Relaxed crystal structures

Mn2O(AsO4) (C2/c), relaxed in r2SCAN+U:
{"group": "C2/c", "cell": {"a": 8.275, "b": 7.812, "c": 7.675, "beta": 126.89}, "sites": [["Mn", "4c", 0.25, 0.25, 0], ["Mn", "4a", 0, 0, 0], ["As", "4e", 0, 0.3767, 0.25], ["O", "4e", 0, 0.8412, 0.25], ["O", "8f", 0.0677, 0.2534, 0.1256], ["O", "8f", 0.7984, 0.5057, 0.0812]]}
